Relaxed structures from a DFT study of these cases:
- the etch step (*Si)2SnF2 + F2(g) → (*Si)SnF3 + *SiF (F2 breaking the Sn-Si back bond; once the site has reacted with 1 F2; Sn in place of the reacting Si atom) on Si(100)-(2×1), with one F on each dimer atom
- the etch step F2(g) → F (on a further Si) + F (on the site's neighbour Si and the site's own Sn), with the surface's Si-Sn (the named bond) parted (the first reaction of F2 near the Sn-Si back bond of (*Si)2SnF2; once the site has reacted with 1 F2; Sn in place of the reacting Si atom) on Si(100)-(2×1), with one F on each dimer atom

They can include metastable forms, forms that only their symmetry keeps from distorting, and reference structures, such as a clean host or a free molecule. Many lattices were held, and may come from another functional. Learned potentials proposed many of the starting structures, and made any amorphous part.

A slab (10 F, 16 H, 55 Si and 1 Sn atoms), relaxed in r2SCAN+rVV10 with the first 32 atoms held:
82
Lattice="10.8715 0 0 0 10.8715 0 0 0 27.5" pbc="T T F"
H 0.806 0.806 6.004
H 6.24 0.804 6
H 1.912 1.912 6.004
H 7.35 1.914 6
H 3.523 3.523 6.004
H 8.957 3.522 6
H 4.63 4.63 6.004
H 10.068 4.632 6
H 0.804 6.24 6
H 6.241 6.241 6.004
H 1.914 7.35 6
H 7.348 7.348 6.004
H 3.522 8.957 6
H 8.959 8.959 6.004
H 4.632 10.068 6
H 10.066 10.066 6.004
Si 0 0 6.927
Si 5.436 0 6.927
Si 2.718 2.718 6.927
Si 8.154 2.718 6.927
Si 0 5.436 6.927
Si 5.436 5.436 6.927
Si 2.718 8.154 6.927
Si 8.154 8.154 6.927
Si 4.077 1.359 8.286
Si 9.513 1.359 8.286
Si 1.359 4.077 8.286
Si 6.795 4.077 8.286
Si 4.077 6.795 8.286
Si 9.513 6.795 8.286
Si 1.359 9.513 8.286
Si 6.795 9.513 8.286
Si 8.138 0.015 9.643
Si 5.453 2.7 9.645
Si 10.864 2.735 9.637
Si 8.162 5.423 9.635
Si 2.695 5.458 9.644
Si 5.42 8.162 9.637
Si 2.731 10.863 9.635
Si 0.024 8.129 9.651
Si 1.368 1.369 10.945
Si 4.071 4.082 10.934
Si 6.785 6.785 10.946
Si 9.515 9.508 10.935
Si 9.517 4.085 11.028
Si 4.069 9.508 11.029
Si 6.795 1.36 11.063
Si 1.367 6.787 11.087
Si 0.006 0.003 12.258
Si 2.736 2.732 12.284
Si 5.422 5.416 12.283
Si 8.149 8.147 12.261
Si 8.183 2.727 12.42
Si 5.427 10.843 12.421
Si 10.84 5.43 12.453
Si 2.723 8.184 12.453
Si 9.541 1.285 13.709
Si 4.007 1.352 13.699
Si 1.29 3.914 13.705
Si 6.803 4.147 13.698
Si 4.239 6.861 13.705
Si 9.463 6.868 13.737
Si 6.866 9.484 13.713
Si 1.284 9.562 13.735
Si 2.201 0.472 14.945
Si 5.399 2.756 14.943
Si 7.681 5.95 14.947
Si 8.657 10.369 14.914
Si 0.447 2.138 14.953
Si 6.014 7.704 14.955
Si 10.364 8.66 14.962
Sn 2.63 5.523 15.187
F 1.223 6.93 15.218
F 4.45 3.708 15.843
F 6.26 1.895 15.964
F 2.626 0.099 16.443
F 0.074 2.573 16.448
F 8.053 5.522 16.444
F 5.577 8.073 16.45
F 8.278 10.75 16.422
F 10.548 8.477 16.537
F 2.754 5.4 17.089

A slab (12 F, 16 H, 55 Si and 1 Sn atoms), relaxed in r2SCAN+rVV10 with the first 32 atoms held:
84
Lattice="10.8715 0 0 0 10.8715 0 0 0 27.5" pbc="T T F"
H 0.806 0.806 6.004
H 6.24 0.804 6
H 1.912 1.912 6.004
H 7.35 1.914 6
H 3.523 3.523 6.004
H 8.957 3.522 6
H 4.63 4.63 6.004
H 10.068 4.632 6
H 0.804 6.24 6
H 6.241 6.241 6.004
H 1.914 7.35 6
H 7.348 7.348 6.004
H 3.522 8.957 6
H 8.959 8.959 6.004
H 4.632 10.068 6
H 10.066 10.066 6.004
Si 0 0 6.927
Si 5.436 0 6.927
Si 2.718 2.718 6.927
Si 8.154 2.718 6.927
Si 0 5.436 6.927
Si 5.436 5.436 6.927
Si 2.718 8.154 6.927
Si 8.154 8.154 6.927
Si 4.077 1.359 8.286
Si 9.513 1.359 8.286
Si 1.359 4.077 8.286
Si 6.795 4.077 8.286
Si 4.077 6.795 8.286
Si 9.513 6.795 8.286
Si 1.359 9.513 8.286
Si 6.795 9.513 8.286
Si 5.463 2.689 9.621
Si 10.861 2.743 9.638
Si 8.156 5.436 9.643
Si 2.684 5.464 9.632
Si 0.004 8.145 9.649
Si 2.727 10.868 9.636
Si 5.435 8.153 9.651
Si 8.15 10.866 9.658
Si 1.355 1.366 10.946
Si 4.057 4.054 10.878
Si 6.8 1.363 11.047
Si 9.52 4.1 11.033
Si 6.839 6.832 10.993
Si 4.077 9.517 11.027
Si 9.474 9.452 10.988
Si 1.339 6.791 11.063
Si 5.449 5.342 12.193
Si 0.002 10.849 12.243
Si 2.76 2.72 12.268
Si 8.185 2.732 12.408
Si 8.287 8.009 12.441
Si 2.672 8.202 12.423
Si 5.431 10.867 12.416
Si 10.829 5.465 12.464
Si 4.353 6.926 13.475
Si 1.269 3.898 13.622
Si 6.934 9.545 13.648
Si 9.556 1.294 13.678
Si 4.015 1.367 13.713
Si 6.803 4.156 13.675
Si 1.268 9.565 13.757
Si 9.742 6.593 14.269
F 2.129 4.708 14.838
Si 6.076 7.765 14.799
Si 2.205 0.476 14.945
Si 0.452 2.142 14.921
Si 5.405 2.788 14.947
Si 8.657 10.418 14.915
Si 7.621 5.954 14.981
Si 10.346 8.728 15.043
F 10.57 5.7 15.421
Sn 3.373 6.269 15.795
F 6.285 1.912 15.942
F 4.501 3.753 15.878
F 2.017 7.645 15.899
F 5.31 7.941 16.256
F 2.637 0.115 16.443
F 0.086 2.613 16.404
F 8.264 10.822 16.413
F 7.553 5.467 16.514
F 10.628 8.729 16.621
F 3.286 5.63 17.571

A slab (12 F, 16 H, 55 Si and 1 Sn atoms), relaxed in r2SCAN+rVV10 with the first 32 atoms held:
84
Lattice="10.8715 0 0 0 10.8715 0 0 0 27.5" pbc="T T F"
H 0.806 0.806 6.004
H 6.24 0.804 6
H 1.912 1.912 6.004
H 7.35 1.914 6
H 3.523 3.523 6.004
H 8.957 3.522 6
H 4.63 4.63 6.004
H 10.068 4.632 6
H 0.804 6.24 6
H 6.241 6.241 6.004
H 1.914 7.35 6
H 7.348 7.348 6.004
H 3.522 8.957 6
H 8.959 8.959 6.004
H 4.632 10.068 6
H 10.066 10.066 6.004
Si 0 0 6.927
Si 5.436 0 6.927
Si 2.718 2.718 6.927
Si 8.154 2.718 6.927
Si 0 5.436 6.927
Si 5.436 5.436 6.927
Si 2.718 8.154 6.927
Si 8.154 8.154 6.927
Si 4.077 1.359 8.286
Si 9.513 1.359 8.286
Si 1.359 4.077 8.286
Si 6.795 4.077 8.286
Si 4.077 6.795 8.286
Si 9.513 6.795 8.286
Si 1.359 9.513 8.286
Si 6.795 9.513 8.286
Si 8.139 0.013 9.643
Si 5.451 2.701 9.645
Si 10.862 2.739 9.637
Si 8.163 5.424 9.636
Si 2.694 5.456 9.644
Si 5.423 8.161 9.637
Si 2.73 10.866 9.635
Si 0.025 8.126 9.651
Si 1.369 1.376 10.944
Si 4.068 4.081 10.936
Si 6.789 6.786 10.95
Si 9.514 9.502 10.935
Si 9.519 4.09 11.033
Si 4.07 9.509 11.024
Si 6.797 1.361 11.059
Si 1.363 6.78 11.088
Si 0.005 0.006 12.244
Si 2.732 2.738 12.294
Si 5.422 5.416 12.279
Si 8.156 8.142 12.273
Si 8.182 2.73 12.418
Si 2.724 8.18 12.439
Si 5.429 10.843 12.414
Si 10.838 5.43 12.47
Si 9.541 1.284 13.699
Si 4.011 1.351 13.694
Si 1.286 3.914 13.731
Si 6.799 4.148 13.697
Si 4.235 6.86 13.694
Si 6.863 9.486 13.711
Si 1.286 9.561 13.71
Si 9.464 6.866 13.768
Si 2.213 0.454 14.929
Si 0.456 2.107 14.946
Si 5.398 2.754 14.943
Si 6.001 7.71 14.948
Si 8.655 10.372 14.906
Si 7.661 5.952 14.955
Si 10.375 8.68 14.957
Sn 2.631 5.536 15.196
F 1.255 6.975 15.21
F 4.442 3.701 15.842
F 6.26 1.894 15.964
F 2.63 0.077 16.428
F 5.556 8.08 16.441
F 8.285 10.754 16.416
F 0.088 2.466 16.465
F 7.978 5.517 16.462
F 10.596 8.577 16.537
F 10.764 4.814 17.051
F 2.813 5.46 17.096
F 10.601 6.151 17.455

A slab (12 F, 16 H, 55 Si and 1 Sn atoms), relaxed in r2SCAN+rVV10 with the first 32 atoms held:
84
Lattice="10.8715 0 0 0 10.8715 0 0 0 27.5" pbc="T T F"
H 0.806 0.806 6.004
H 6.24 0.804 6
H 1.912 1.912 6.004
H 7.35 1.914 6
H 3.523 3.523 6.004
H 8.957 3.522 6
H 4.63 4.63 6.004
H 10.068 4.632 6
H 0.804 6.24 6
H 6.241 6.241 6.004
H 1.914 7.35 6
H 7.348 7.348 6.004
H 3.522 8.957 6
H 8.959 8.959 6.004
H 4.632 10.068 6
H 10.066 10.066 6.004
Si 0 0 6.927
Si 5.436 0 6.927
Si 2.718 2.718 6.927
Si 8.154 2.718 6.927
Si 0 5.436 6.927
Si 5.436 5.436 6.927
Si 2.718 8.154 6.927
Si 8.154 8.154 6.927
Si 4.077 1.359 8.286
Si 9.513 1.359 8.286
Si 1.359 4.077 8.286
Si 6.795 4.077 8.286
Si 4.077 6.795 8.286
Si 9.513 6.795 8.286
Si 1.359 9.513 8.286
Si 6.795 9.513 8.286
Si 8.14 0.013 9.644
Si 5.451 2.701 9.644
Si 10.864 2.736 9.639
Si 8.168 5.421 9.636
Si 2.691 5.458 9.644
Si 5.421 8.161 9.635
Si 2.728 10.869 9.635
Si 0.023 8.127 9.651
Si 4.063 4.079 10.931
Si 6.794 6.787 10.941
Si 9.516 9.505 10.939
Si 1.367 1.375 10.952
Si 9.524 4.087 11.038
Si 4.068 9.511 11.02
Si 6.797 1.363 11.058
Si 1.359 6.783 11.089
Si 0.005 0.004 12.26
Si 2.73 2.741 12.299
Si 5.424 5.416 12.26
Si 8.155 8.141 12.271
Si 8.184 2.728 12.422
Si 2.717 8.19 12.435
Si 5.429 10.844 12.408
Si 10.843 5.429 12.478
Si 4.005 1.343 13.688
Si 9.545 1.287 13.713
Si 1.296 3.921 13.748
Si 6.788 4.146 13.685
Si 4.24 6.869 13.661
Si 6.87 9.495 13.706
Si 1.28 9.554 13.732
Si 9.454 6.858 13.768
Si 2.209 0.457 14.939
Si 5.403 2.737 14.929
Si 7.63 5.959 14.938
Si 5.988 7.725 14.928
Si 8.659 10.37 14.92
Si 0.455 2.12 14.966
Si 10.364 8.659 14.972
Sn 2.671 5.55 15.189
F 1.303 6.992 15.226
F 6.293 1.867 15.92
F 4.454 3.662 15.853
F 2.638 0.086 16.436
F 5.542 8.09 16.42
F 8.28 10.747 16.429
F 0.086 2.495 16.477
F 7.893 5.53 16.462
F 10.557 8.476 16.547
F 10.192 5.252 17.017
F 3.051 5.556 17.071
F 0.703 5.223 17.318

A slab (12 F, 16 H, 55 Si and 1 Sn atoms), relaxed in r2SCAN+rVV10 with the first 32 atoms held:
84
Lattice="10.8715 0 0 0 10.8715 0 0 0 25" pbc="T T F"
H 0.806 0.806 6.004
H 6.24 0.804 6
H 1.912 1.912 6.004
H 7.35 1.914 6
H 3.523 3.523 6.004
H 8.957 3.522 6
H 4.63 4.63 6.004
H 10.068 4.632 6
H 0.804 6.24 6
H 6.241 6.241 6.004
H 1.914 7.35 6
H 7.348 7.348 6.004
H 3.522 8.957 6
H 8.959 8.959 6.004
H 4.632 10.068 6
H 10.066 10.066 6.004
Si 0 0 6.927
Si 5.436 0 6.927
Si 2.718 2.718 6.927
Si 8.154 2.718 6.927
Si 0 5.436 6.927
Si 5.436 5.436 6.927
Si 2.718 8.154 6.927
Si 8.154 8.154 6.927
Si 4.077 1.359 8.286
Si 9.513 1.359 8.286
Si 1.359 4.077 8.286
Si 6.795 4.077 8.286
Si 4.077 6.795 8.286
Si 9.513 6.795 8.286
Si 1.359 9.513 8.286
Si 6.795 9.513 8.286
Si 8.131 0.023 9.644
Si 5.451 2.705 9.635
Si 10.859 2.734 9.634
Si 2.698 5.461 9.64
Si 0.026 8.13 9.644
Si 5.42 8.163 9.642
Si 2.74 10.843 9.634
Si 8.166 5.422 9.653
Si 1.351 1.336 10.915
Si 4.066 4.074 10.924
Si 9.509 9.506 10.92
Si 6.766 6.781 10.963
Si 6.784 1.376 11.06
Si 9.541 4.089 11.055
Si 1.378 6.801 11.077
Si 4.085 9.506 11.057
Si 2.72 2.695 12.223
Si 5.388 5.406 12.306
Si 8.144 8.157 12.252
Si 10.869 10.858 12.252
Si 5.418 0.015 12.447
Si 8.157 2.749 12.425
Si 0.024 5.448 12.468
Si 2.719 8.179 12.477
Si 9.516 1.284 13.676
Si 3.986 1.406 13.727
Si 1.323 3.876 13.671
Si 6.782 4.167 13.731
Si 4.304 6.94 13.718
Si 9.486 6.881 13.703
Si 1.318 9.592 13.744
Si 6.92 9.558 13.699
F 2.382 4.331 14.81
Si 0.392 2.148 14.895
Si 7.715 5.985 14.924
Si 6.112 7.783 14.91
Si 10.38 8.682 14.898
Si 8.696 10.392 14.934
Si 2.17 0.528 14.96
Si 5.444 2.728 15.01
F 3.738 6.179 15.083
F 1.008 6.474 15.111
F 6.436 1.692 15.726
F 2.764 8.522 15.773
F 4.714 3.511 16.189
F 0.028 2.631 16.386
F 8.088 5.588 16.437
F 5.638 8.053 16.425
F 2.537 0.284 16.5
F 10.75 8.379 16.463
F 8.361 10.72 16.466
Sn 2.162 6.866 16.708

A slab (12 F, 16 H, 55 Si and 1 Sn atoms), relaxed in r2SCAN+rVV10 with the first 32 atoms held:
84
Lattice="10.8715 0 0 0 10.8715 0 0 0 25" pbc="T T F"
H 0.806 0.806 6.004
H 6.24 0.804 6
H 1.912 1.912 6.004
H 7.35 1.914 6
H 3.523 3.523 6.004
H 8.957 3.522 6
H 4.63 4.63 6.004
H 10.068 4.632 6
H 0.804 6.24 6
H 6.241 6.241 6.004
H 1.914 7.35 6
H 7.348 7.348 6.004
H 3.522 8.957 6
H 8.959 8.959 6.004
H 4.632 10.068 6
H 10.066 10.066 6.004
Si 0 0 6.927
Si 5.436 0 6.927
Si 2.718 2.718 6.927
Si 8.154 2.718 6.927
Si 0 5.436 6.927
Si 5.436 5.436 6.927
Si 2.718 8.154 6.927
Si 8.154 8.154 6.927
Si 4.077 1.359 8.286
Si 9.513 1.359 8.286
Si 1.359 4.077 8.286
Si 6.795 4.077 8.286
Si 4.077 6.795 8.286
Si 9.513 6.795 8.286
Si 1.359 9.513 8.286
Si 6.795 9.513 8.286
Si 8.133 0.023 9.646
Si 5.444 2.701 9.649
Si 10.866 2.726 9.648
Si 2.701 5.45 9.642
Si 8.178 5.409 9.614
Si 0.024 8.126 9.64
Si 5.418 8.168 9.631
Si 2.722 0.011 9.662
Si 6.838 6.807 10.893
Si 9.532 9.52 10.918
Si 1.381 1.417 11.013
Si 9.482 4.045 11.03
Si 4.086 4.099 10.951
Si 4.065 9.505 11.037
Si 6.772 1.353 11.071
Si 1.355 6.77 11.067
Si 5.5 5.453 12.218
Si 8.16 8.17 12.235
Si 0.014 10.859 12.269
Si 2.746 2.825 12.385
Si 10.803 5.414 12.413
Si 2.714 8.15 12.437
Si 5.423 10.829 12.44
Si 8.134 2.712 12.46
Si 4.266 6.841 13.629
Si 9.461 1.19 13.705
Si 3.995 1.348 13.726
Si 6.753 4.166 13.741
Si 9.426 6.835 13.697
Si 6.794 9.369 13.708
Si 1.296 9.516 13.736
Si 1.127 3.911 13.769
F 3.502 5.593 14.435
Si 2.185 0.432 14.947
Si 0.365 2.022 14.926
Si 10.348 8.61 14.908
Si 8.583 10.265 14.909
Si 5.373 2.734 15.004
Si 7.654 5.974 14.978
F 1.426 4.778 15.149
Si 5.898 7.637 15.096
F 2.74 7.681 15.8
F 6.355 1.852 15.902
F 4.427 3.512 16.054
F 0.04 2.478 16.434
F 8.137 5.521 16.442
F 5.102 6.237 16.426
F 10.704 8.199 16.422
F 5.652 8.586 16.372
F 8.276 10.634 16.439
F 2.583 0.107 16.466
Sn 3.065 5.983 16.789
